Relaxed surfaces of GaTe (Fm-3m)

Miller indices refer to the conventional cell with roughly a = 5.8 Å. A slab's termination, or an adsorbate's site, needn't be the most stable one. Unless it was free, the lattice is the bulk crystal's, which may come from another functional.

A (111) slab (5 Ga and 5 Te atoms), relaxed in r2SCAN with the first 4 atoms held:
10
Lattice="4.1428 0 0 -2.0714 3.5878 0 0 0 29.4816" pbc="T T F"
Ga 0 2.392 12.204
Te 0 0 13.895
Ga 2.071 1.196 15.586
Te 0 2.392 17.278
Te 0.002 0.001 6.841
Ga 2.073 1.197 8.056
Te 2.072 1.196 10.645
Ga 0 0 19.022
Te 2.07 1.195 20.767
Ga 0 2.392 22.501

A (100) slab (5 Ga and 5 Te atoms), relaxed in r2SCAN:
10
Lattice="4.1428 0 0 0 4.1428 0 0 0 25.9776" pbc="T T F"
Te 2.071 2.071 6.776
Ga 0 0 7.147
Ga 2.071 2.071 9.712
Te 0 0 9.935
Ga 0 0 12.989
Te 2.071 2.071 12.989
Te 0 0 16.042
Ga 2.071 2.071 16.266
Ga 0 0 18.83
Te 2.071 2.071 19.201

A (110) slab (16 Ga and 16 Te atoms), relaxed in r2SCAN:
32
Lattice="7.1756 0 0 2.3919 6.7652 0 0 0 28.7598" pbc="T T F"
Te 2.073 1.469 6.696
Te 7.493 5.3 6.696
Ga 4.783 3.385 6.798
Ga 7.175 0.002 7.589
Ga 3.587 0.002 8.559
Ga 8.37 3.385 8.574
Te 5.878 1.825 9.035
Te 3.688 4.944 9.035
Te 2.383 1.7 11.118
Te 7.182 5.069 11.118
Ga 7.175 0.002 11.415
Ga 4.783 3.385 11.412
Ga 3.587 0.002 13.01
Ga 8.37 3.385 13.033
Te 5.969 1.716 13.339
Te 3.596 5.053 13.339
Te 2.381 1.716 15.351
Te 7.184 5.053 15.351
Ga 7.175 0.002 15.68
Ga 4.783 3.385 15.657
Ga 3.587 0.002 17.275
Ga 8.37 3.385 17.278
Te 5.971 1.7 17.573
Te 3.594 5.069 17.573
Te 2.29 1.825 19.655
Te 7.276 4.944 19.655
Ga 7.175 0.002 20.131
Ga 4.783 3.385 20.117
Ga 3.587 0.002 21.101
Ga 8.37 3.385 21.892
Te 5.661 1.469 21.994
Te 3.905 5.3 21.994

A (311) slab (18 Ga and 18 Te atoms), relaxed in r2SCAN with the first 18 atoms held:
36
Lattice="7.1756 0 0 2.3919 7.9329 0 0 0 30.1585" pbc="T T F"
Ga 2.392 3.606 11.546
Ga 3.588 7.572 11.546
Te 3.588 1.082 12.429
Te 4.784 5.048 12.429
Ga 5.98 2.524 13.313
Ga 7.176 6.491 13.313
Te 0 0 14.196
Te 1.196 3.966 14.196
Ga 2.392 1.442 15.079
Ga 3.588 5.409 15.079
Te 4.784 2.885 15.962
Te 5.98 6.851 15.962
Ga 5.98 0.361 16.846
Ga 7.176 4.327 16.846
Te 1.196 1.803 17.729
Te 2.392 5.769 17.729
Ga 3.588 3.245 18.612
Ga 4.784 7.212 18.612
Te 7.432 4.305 6.923
Te 3.911 7.514 7.317
Ga 1.22 2.09 8.11
Ga 2.282 5.592 8.134
Te 3.611 3.288 8.649
Ga 6.109 4.61 9.533
Ga 4.726 0.725 9.75
Te 7.196 2.139 10.538
Te 8.43 6.126 10.582
Te 4.763 0.745 19.621
Te 5.921 4.691 19.576
Ga 7.233 2.16 20.408
Ga 8.242 6.208 20.626
Te 3.564 7.53 21.51
Ga 3.564 0.795 22.049
Ga 4.893 5.226 22.025
Te 3.265 3.304 22.842
Te 6.919 6.513 23.235
